Relaxed structures from a DFT study of O at the asymmetric 33.6° grain boundary (-2 -13 5)/(-3 -3 2) (Σ33) in bcc Mo

They can include metastable forms and reference structures, such as a clean host or a free molecule. Learned potentials proposed many of the starting structures, and made any amorphous part.

A form of the boundary (Mo280O16), relaxed in r2SCAN:
296
Lattice="10.4499 0 -0.0097 0 13.3676 -0.0017 4.7107 6.7996 32.5" pbc="T T T"
Mo 2.845 9.279 0.119
Mo 8.07 9.279 0.119
Mo 3.328 1.114 0.331
Mo 8.553 1.114 0.332
Mo 3.803 6.315 0.562
Mo 9.028 6.315 0.563
Mo 4.267 11.503 0.784
Mo 9.492 11.503 0.784
Mo 4.755 3.345 1
Mo 9.98 3.345 1
Mo 5.223 8.537 1.244
Mo 10.448 8.537 1.243
Mo 0.47 0.366 1.447
Mo 5.695 0.366 1.447
Mo 0.964 5.573 1.686
Mo 6.189 5.573 1.686
Mo 1.416 10.764 1.919
Mo 6.641 10.764 1.919
Mo 1.905 2.603 2.117
Mo 7.13 2.603 2.117
Mo 2.375 7.803 2.367
Mo 7.6 7.803 2.367
Mo 2.845 12.989 2.572
Mo 8.07 12.988 2.572
Mo 3.344 4.836 2.801
Mo 8.569 4.835 2.801
Mo 3.789 10.022 3.039
Mo 9.014 10.022 3.039
Mo 4.277 1.856 3.236
Mo 9.502 1.856 3.236
Mo 4.753 7.067 3.485
Mo 9.978 7.067 3.485
Mo 5.207 12.227 3.68
Mo 10.432 12.227 3.68
Mo 5.72 4.1 3.907
Mo 10.945 4.1 3.907
Mo 0.942 9.279 4.176
Mo 6.166 9.279 4.177
Mo 1.408 1.097 4.329
Mo 6.633 1.097 4.329
Mo 1.922 6.311 4.596
Mo 7.147 6.311 4.596
Mo 2.35 11.48 4.835
Mo 7.575 11.48 4.835
Mo 2.848 3.351 5.018
Mo 8.073 3.351 5.018
Mo 3.317 8.554 5.311
Mo 8.541 8.554 5.311
Mo 3.763 13.733 5.45
Mo 8.988 13.733 5.45
Mo 4.306 5.584 5.709
Mo 9.531 5.584 5.709
Mo 4.695 10.732 5.963
Mo 9.92 10.731 5.963
Mo 5.234 2.57 6.117
Mo 10.459 2.57 6.117
Mo 5.709 7.844 6.394
Mo 10.934 7.843 6.394
Mo 6.106 12.957 6.531
Mo 11.331 12.957 6.531
Mo 1.458 4.799 6.835
Mo 6.684 4.799 6.834
Mo 2.375 1.876 7.156
Mo 7.6 1.876 7.156
Mo 1.862 9.994 7.179
Mo 7.087 9.994 7.179
Mo 2.899 7.112 7.489
Mo 8.125 7.111 7.489
Mo 3.231 12.296 7.678
Mo 8.456 12.296 7.678
Mo 3.896 4.119 7.854
Mo 9.121 4.119 7.854
Mo 4.904 14.489 8.335
Mo 10.129 14.489 8.334
Mo 4.195 9.275 8.511
Mo 9.42 9.275 8.511
Mo 5.497 6.568 8.609
Mo 10.722 6.568 8.609
O 5.732 4.567 8.73
O 10.957 4.567 8.73
Mo 5.602 11.546 8.736
Mo 10.827 11.546 8.736
O 2.996 14.068 8.795
O 8.22 14.069 8.795
O 6.266 15.227 9.51
O 11.491 15.225 9.51
O 3.094 4.497 9.813
O 8.319 4.496 9.813
Mo 2.979 2.445 9.955
Mo 8.205 2.444 9.955
Mo 2.893 6.677 9.965
Mo 8.118 6.677 9.965
Mo 2.805 11.121 9.952
Mo 8.03 11.122 9.952
Mo 6.668 8.936 10.285
Mo 11.893 8.936 10.285
Mo 6.713 13.432 10.515
Mo 11.938 13.431 10.515
Mo 6.449 4.594 10.707
Mo 11.674 4.593 10.707
Mo 5.179 11.162 11.235
Mo 10.404 11.162 11.235
Mo 5.215 6.809 11.258
Mo 10.44 6.808 11.258
Mo 5.208 15.639 11.262
Mo 10.434 15.64 11.262
Mo 3.754 8.93 11.805
Mo 8.979 8.93 11.805
Mo 3.749 4.521 11.893
Mo 8.974 4.521 11.893
Mo 3.808 13.421 11.873
Mo 9.033 13.42 11.873
Mo 2.338 11.165 12.543
Mo 7.563 11.166 12.542
Mo 2.333 6.772 12.576
Mo 7.558 6.771 12.576
Mo 2.356 15.651 12.609
Mo 7.581 15.651 12.609
Mo 6.147 8.977 13.193
Mo 11.372 8.977 13.193
Mo 6.16 13.408 13.202
Mo 11.385 13.408 13.202
Mo 6.137 4.522 13.265
Mo 11.362 4.522 13.265
Mo 4.698 6.759 13.912
Mo 9.923 6.759 13.912
Mo 4.72 11.171 13.877
Mo 9.946 11.171 13.877
Mo 4.715 15.661 13.927
Mo 9.94 15.661 13.927
Mo 3.301 13.396 14.539
Mo 8.527 13.397 14.54
Mo 3.29 4.525 14.598
Mo 8.515 4.525 14.598
Mo 3.289 8.977 14.563
Mo 8.514 8.977 14.563
Mo 7.096 11.183 15.233
Mo 12.321 11.183 15.233
Mo 7.099 15.637 15.249
Mo 12.324 15.637 15.249
Mo 7.08 6.764 15.255
Mo 12.304 6.764 15.255
Mo 5.662 4.526 15.932
Mo 10.887 4.526 15.932
Mo 5.665 8.972 15.916
Mo 10.89 8.972 15.916
Mo 5.68 13.402 15.899
Mo 10.905 13.402 15.899
Mo 4.225 6.761 16.605
Mo 9.45 6.761 16.604
Mo 4.24 11.191 16.587
Mo 9.466 11.191 16.588
Mo 4.244 15.637 16.572
Mo 9.469 15.637 16.572
Mo 2.826 13.399 17.249
Mo 8.051 13.399 17.249
Mo 2.807 4.526 17.255
Mo 8.032 4.526 17.255
Mo 2.809 8.98 17.271
Mo 8.034 8.98 17.27
Mo 6.616 11.186 17.941
Mo 11.841 11.186 17.941
Mo 6.616 15.638 17.906
Mo 11.841 15.638 17.906
Mo 6.604 6.766 17.964
Mo 11.829 6.767 17.964
Mo 5.19 4.502 18.576
Mo 10.415 4.502 18.576
Mo 5.185 8.993 18.627
Mo 10.41 8.993 18.627
Mo 5.207 13.404 18.591
Mo 10.432 13.404 18.591
Mo 3.768 15.641 19.238
Mo 8.993 15.641 19.238
Mo 3.745 6.756 19.302
Mo 8.97 6.755 19.301
Mo 3.758 11.186 19.311
Mo 8.984 11.186 19.311
Mo 7.549 4.512 19.895
Mo 12.775 4.512 19.895
Mo 7.573 13.392 19.928
Mo 12.798 13.392 19.928
Mo 7.568 8.998 19.961
Mo 12.793 8.998 19.961
Mo 6.097 6.743 20.631
Mo 11.322 6.743 20.631
Mo 6.156 15.642 20.61
Mo 11.381 15.642 20.61
Mo 6.151 11.233 20.698
Mo 11.376 11.233 20.698
Mo 4.696 4.524 21.242
Mo 9.922 4.524 21.241
Mo 4.691 13.355 21.245
Mo 9.915 13.355 21.245
Mo 4.726 9.001 21.268
Mo 9.952 9.001 21.268
Mo 3.456 15.57 21.796
Mo 8.681 15.57 21.796
Mo 3.192 6.732 21.988
Mo 8.417 6.731 21.989
Mo 3.238 11.227 22.218
Mo 8.463 11.227 22.218
Mo 7.012 13.486 22.538
Mo 12.237 13.486 22.538
Mo 6.925 17.719 22.548
Mo 12.151 17.719 22.549
Mo 7.1 9.042 22.552
Mo 12.325 9.042 22.552
O 6.811 15.667 22.69
O 12.036 15.666 22.69
O 3.639 4.938 22.993
O 8.864 4.936 22.993
O 6.91 6.095 23.708
O 12.134 6.095 23.709
Mo 4.303 8.617 23.768
Mo 9.528 8.617 23.768
O 4.174 15.596 23.773
O 9.399 15.596 23.773
Mo 4.409 13.596 23.895
Mo 9.634 13.595 23.894
Mo 5.711 10.888 23.993
Mo 10.935 10.888 23.992
Mo 5.001 5.674 24.169
Mo 10.226 5.674 24.169
Mo 6.009 16.044 24.65
Mo 11.234 16.044 24.65
Mo 6.675 7.867 24.825
Mo 11.9 7.867 24.825
Mo 7.006 13.052 25.014
Mo 12.231 13.052 25.014
Mo 8.043 10.169 25.325
Mo 13.268 10.169 25.324
Mo 7.53 18.287 25.347
Mo 12.755 18.288 25.347
Mo 8.447 15.364 25.669
Mo 13.672 15.364 25.669
Mo 3.799 7.206 25.973
Mo 9.025 7.206 25.973
Mo 4.197 12.32 26.109
Mo 9.421 12.319 26.11
Mo 4.671 17.593 26.387
Mo 9.896 17.593 26.387
Mo 5.21 9.432 26.541
Mo 10.436 9.432 26.54
Mo 5.6 14.579 26.794
Mo 10.825 14.579 26.794
Mo 6.142 6.43 27.054
Mo 11.367 6.43 27.054
Mo 6.589 11.609 27.193
Mo 11.814 11.609 27.193
Mo 7.057 16.812 27.486
Mo 12.282 16.812 27.486
Mo 7.555 8.683 27.668
Mo 12.78 8.683 27.668
Mo 7.983 13.852 27.908
Mo 13.208 13.852 27.907
Mo 8.497 19.066 28.174
Mo 13.722 19.066 28.174
Mo 8.964 10.884 28.327
Mo 14.189 10.884 28.327
Mo 4.185 16.063 28.597
Mo 9.41 16.063 28.597
Mo 4.698 7.936 28.824
Mo 9.923 7.937 28.823
Mo 5.153 13.096 29.019
Mo 10.377 13.096 29.019
Mo 5.628 18.308 29.268
Mo 10.853 18.308 29.268
Mo 6.117 10.141 29.464
Mo 11.342 10.141 29.464
Mo 6.561 15.328 29.703
Mo 11.786 15.328 29.703
Mo 7.061 7.175 29.932
Mo 12.286 7.175 29.932
Mo 7.531 12.36 30.137
Mo 12.755 12.36 30.137
Mo 8 17.56 30.386
Mo 13.225 17.56 30.386
Mo 8.489 9.399 30.584
Mo 13.714 9.399 30.584
Mo 8.941 14.59 30.818
Mo 14.166 14.59 30.818
Mo 9.435 19.797 31.057
Mo 14.66 19.797 31.057
Mo 4.682 11.626 31.26
Mo 9.907 11.626 31.26
Mo 5.151 16.818 31.504
Mo 10.376 16.818 31.504
Mo 5.638 8.661 31.719
Mo 10.863 8.661 31.719
Mo 6.103 13.848 31.941
Mo 11.328 13.848 31.941
Mo 6.578 19.05 32.172
Mo 11.803 19.05 32.172
Mo 7.06 10.884 32.384
Mo 12.285 10.884 32.384

A form of the boundary (Mo280O16), relaxed in r2SCAN:
296
Lattice="10.4499 0 -0.0074 0 13.3676 0.0032 4.6286 7.3076 32.4981" pbc="T T T"
Mo 2.849 9.279 0.097
Mo 8.069 9.277 0.086
Mo 8.548 1.113 0.339
Mo 3.329 1.118 0.353
Mo 3.811 6.312 0.564
Mo 9.027 6.315 0.564
Mo 4.271 11.508 0.771
Mo 9.495 11.508 0.763
Mo 4.748 3.348 1.036
Mo 9.978 3.351 1.037
Mo 5.228 8.538 1.22
Mo 10.449 8.537 1.22
Mo 0.472 0.371 1.449
Mo 5.694 0.374 1.464
Mo 0.966 5.572 1.689
Mo 6.186 5.571 1.691
Mo 1.417 10.764 1.878
Mo 6.644 10.767 1.88
Mo 7.118 2.611 2.148
Mo 1.894 2.609 2.163
Mo 2.379 7.789 2.345
Mo 7.597 7.8 2.343
Mo 2.835 12.995 2.574
Mo 8.061 12.986 2.566
Mo 3.339 4.831 2.836
Mo 8.571 4.839 2.823
Mo 3.795 10.022 3.007
Mo 9.013 10.011 2.997
Mo 9.474 1.858 3.246
Mo 4.264 1.866 3.267
Mo 4.753 7.04 3.469
Mo 9.986 7.044 3.456
Mo 5.195 12.24 3.683
Mo 10.421 12.226 3.656
Mo 5.709 4.105 3.958
Mo 10.95 4.094 3.972
Mo 0.938 9.277 4.119
Mo 6.168 9.291 4.124
Mo 1.365 1.082 4.328
Mo 6.605 1.125 4.374
Mo 1.925 6.292 4.585
Mo 7.138 6.298 4.586
Mo 2.34 11.463 4.773
Mo 7.55 11.489 4.789
Mo 2.827 3.33 5.136
Mo 8.089 3.382 5.064
Mo 3.307 8.565 5.231
Mo 8.533 8.556 5.245
Mo 3.68 13.729 5.454
Mo 8.959 13.755 5.477
Mo 4.344 5.53 5.801
Mo 9.561 5.55 5.77
Mo 4.715 10.725 5.939
Mo 9.944 10.674 5.901
Mo 10.383 2.563 6.124
Mo 5.352 2.635 6.162
Mo 10.926 7.843 6.275
Mo 5.693 7.865 6.268
Mo 6.066 13.001 6.53
Mo 11.309 12.952 6.508
O 3.535 2.091 6.688
Mo 6.669 4.896 6.952
Mo 1.535 4.96 7.044
Mo 7.647 1.992 7.249
Mo 1.819 9.907 7.192
Mo 7.073 9.865 7.169
Mo 2.939 7.074 7.338
Mo 8.194 7.066 7.388
Mo 8.536 12.212 7.526
Mo 3.189 12.185 7.608
Mo 1.904 14.94 7.618
O 5.783 14.644 7.711
Mo 9.242 4.063 7.959
O 10.622 2.431 8.177
Mo 5.503 6.926 8.586
Mo 10.694 6.898 8.558
O 7.269 3.753 8.667
O 2.217 3.909 8.653
Mo 5.532 11.495 8.68
Mo 10.867 11.561 8.685
Mo 9.474 9.282 8.919
O 7.092 12.785 8.859
Mo 9.863 14.089 8.944
Mo 4.196 9.257 8.969
Mo 4.071 4.852 9.145
O 4.513 2.738 9.231
Mo 4.321 13.997 9.17
Mo 7.961 7.039 9.913
Mo 2.715 7.088 9.897
O 9.828 4.016 10.04
Mo 8.041 11.329 9.962
Mo 2.803 11.436 9.974
Mo 2.706 2.536 10.135
Mo 7.983 2.479 10.093
Mo 11.737 4.828 10.407
Mo 6.562 9.212 10.443
Mo 6.553 4.816 10.475
Mo 11.764 9.224 10.451
Mo 11.884 13.688 10.527
Mo 6.7 13.747 10.591
Mo 5.183 2.576 11.204
Mo 5.121 7.016 11.197
Mo 10.339 7.079 11.192
Mo 10.38 11.456 11.245
Mo 5.139 11.45 11.274
Mo 10.384 15.839 11.334
Mo 8.956 4.82 11.793
Mo 3.73 9.239 11.842
Mo 3.724 4.822 11.853
Mo 8.945 9.221 11.863
Mo 3.784 13.682 11.897
Mo 9.004 13.656 11.886
Mo 2.275 7.002 12.522
Mo 7.506 6.991 12.525
Mo 2.303 11.442 12.588
Mo 7.521 11.445 12.573
Mo 2.311 15.931 12.614
Mo 7.521 15.941 12.621
Mo 6.103 4.781 13.205
Mo 11.32 4.8 13.204
Mo 6.101 9.225 13.197
Mo 11.327 9.228 13.202
Mo 6.12 13.7 13.25
Mo 11.358 13.662 13.262
Mo 4.664 7.011 13.876
Mo 9.888 7.001 13.881
Mo 4.676 11.448 13.917
Mo 9.903 11.437 13.906
Mo 4.682 15.931 13.92
Mo 9.902 15.923 13.899
Mo 3.251 4.787 14.572
Mo 8.482 4.791 14.562
Mo 3.255 9.217 14.559
Mo 8.477 9.218 14.563
Mo 3.263 13.681 14.593
Mo 8.492 13.677 14.581
Mo 7.046 7.006 15.222
Mo 12.265 7.006 15.229
Mo 7.056 11.452 15.248
Mo 12.278 11.448 15.256
Mo 7.058 15.911 15.26
Mo 12.274 15.909 15.274
Mo 5.636 4.775 15.896
Mo 10.849 4.769 15.901
Mo 5.629 9.228 15.907
Mo 10.85 9.228 15.906
Mo 5.636 13.684 15.927
Mo 10.85 13.683 15.921
Mo 4.229 6.992 16.572
Mo 9.443 6.991 16.567
Mo 4.228 11.447 16.588
Mo 9.449 11.448 16.587
Mo 4.229 15.907 16.593
Mo 9.443 15.9 16.598
Mo 2.804 4.766 17.22
Mo 8.021 4.764 17.234
Mo 2.801 9.227 17.238
Mo 8.022 9.223 17.246
Mo 2.814 13.669 17.265
Mo 8.033 13.669 17.272
Mo 6.586 6.998 17.913
Mo 11.816 6.994 17.901
Mo 6.601 11.457 17.931
Mo 11.824 11.458 17.935
Mo 6.597 15.884 17.932
Mo 11.827 15.888 17.922
Mo 10.396 4.744 18.574
Mo 5.176 4.752 18.594
Mo 5.176 9.238 18.588
Mo 10.403 9.227 18.577
Mo 5.191 13.675 18.613
Mo 10.415 13.664 18.618
Mo 3.721 7.013 19.232
Mo 8.958 6.975 19.244
Mo 3.751 11.447 19.292
Mo 8.977 11.45 19.297
Mo 3.758 15.875 19.289
Mo 8.975 15.894 19.289
Mo 7.557 4.734 19.873
Mo 12.767 4.745 19.88
Mo 7.558 9.23 19.921
Mo 12.776 9.233 19.906
Mo 7.572 13.684 19.969
Mo 12.803 13.673 19.972
Mo 6.074 7.019 20.608
Mo 11.294 6.993 20.597
Mo 6.134 11.454 20.631
Mo 11.355 15.853 20.641
Mo 11.349 11.437 20.652
Mo 6.123 15.855 20.7
Mo 4.694 4.836 21.16
Mo 4.698 9.219 21.248
Mo 9.939 9.225 21.22
Mo 4.739 13.596 21.302
Mo 9.957 13.659 21.297
Mo 9.895 18.099 21.29
Mo 8.378 6.928 21.903
Mo 3.194 6.987 21.967
Mo 3.315 11.451 22.043
Mo 8.525 15.86 22.019
Mo 8.516 11.463 22.051
Mo 3.342 15.847 22.087
Mo 12.373 18.139 22.359
Mo 7.095 18.197 22.401
Mo 12.275 9.239 22.52
Mo 7.037 9.346 22.532
O 5.251 16.659 22.454
Mo 7.118 13.636 22.581
Mo 12.364 13.587 22.597
Mo 10.757 6.678 23.324
Mo 11.007 15.824 23.349
O 10.565 17.938 23.263
Mo 5.215 6.586 23.55
Mo 10.882 11.418 23.525
O 7.987 7.891 23.635
Mo 5.604 11.393 23.575
Mo 4.212 9.114 23.809
Mo 9.546 9.181 23.814
O 12.861 16.766 23.841
O 7.81 16.922 23.827
Mo 9.575 13.749 23.908
Mo 4.385 13.777 23.936
O 4.457 18.244 24.317
Mo 5.836 16.612 24.535
O 9.296 6.031 24.783
Mo 13.175 5.736 24.876
Mo 11.889 8.49 24.886
Mo 6.542 8.463 24.968
Mo 6.885 13.61 25.106
Mo 12.139 13.601 25.156
Mo 7.432 18.683 25.245
Mo 8.006 10.81 25.325
Mo 13.26 10.768 25.302
Mo 13.544 15.716 25.45
Mo 8.409 15.779 25.542
O 11.543 18.584 25.806
Mo 3.769 7.723 25.985
Mo 9.012 7.675 25.964
Mo 4.153 12.833 26.219
Mo 9.386 12.81 26.226
Mo 9.727 18.04 26.332
Mo 4.696 18.112 26.37
Mo 10.364 9.95 26.555
Mo 5.134 10.001 26.593
Mo 5.518 15.125 26.724
Mo 10.735 15.145 26.693
Mo 6.12 6.921 27.017
Mo 11.398 6.947 27.04
Mo 6.546 12.119 27.249
Mo 11.771 12.111 27.263
Mo 6.989 17.293 27.43
Mo 12.251 17.345 27.358
Mo 7.529 9.187 27.705
Mo 12.738 9.212 27.721
Mo 7.941 14.378 27.908
Mo 13.153 14.383 27.909
Mo 8.473 19.551 28.12
Mo 13.714 19.593 28.166
Mo 8.91 11.384 28.37
Mo 14.141 11.398 28.375
Mo 4.129 16.582 28.522
Mo 9.369 16.57 28.536
Mo 4.658 8.449 28.838
Mo 9.883 8.435 28.811
Mo 5.092 13.631 29.038
Mo 10.326 13.636 29.025
Mo 5.605 18.817 29.248
Mo 10.814 18.809 29.227
Mo 6.066 10.665 29.497
Mo 11.283 10.653 29.487
Mo 6.507 15.836 29.671
Mo 11.739 15.844 29.658
Mo 7.018 7.689 29.927
Mo 12.244 7.68 29.92
Mo 12.7 12.886 30.149
Mo 7.482 12.875 30.151
Mo 7.96 18.064 30.346
Mo 13.184 18.066 30.331
Mo 8.434 9.908 30.614
Mo 13.661 9.912 30.616
Mo 8.892 15.104 30.803
Mo 14.112 15.103 30.805
Mo 9.385 20.301 31.03
Mo 14.607 20.304 31.045
Mo 4.629 12.139 31.274
Mo 9.851 12.137 31.274
Mo 5.101 17.324 31.457
Mo 10.331 17.327 31.458
Mo 5.584 9.167 31.731
Mo 10.807 9.167 31.723
Mo 6.051 14.36 31.929
Mo 11.268 14.363 31.93
Mo 11.749 19.557 32.141
Mo 6.53 19.562 32.155
Mo 7.009 11.399 32.408
Mo 12.229 11.396 32.397
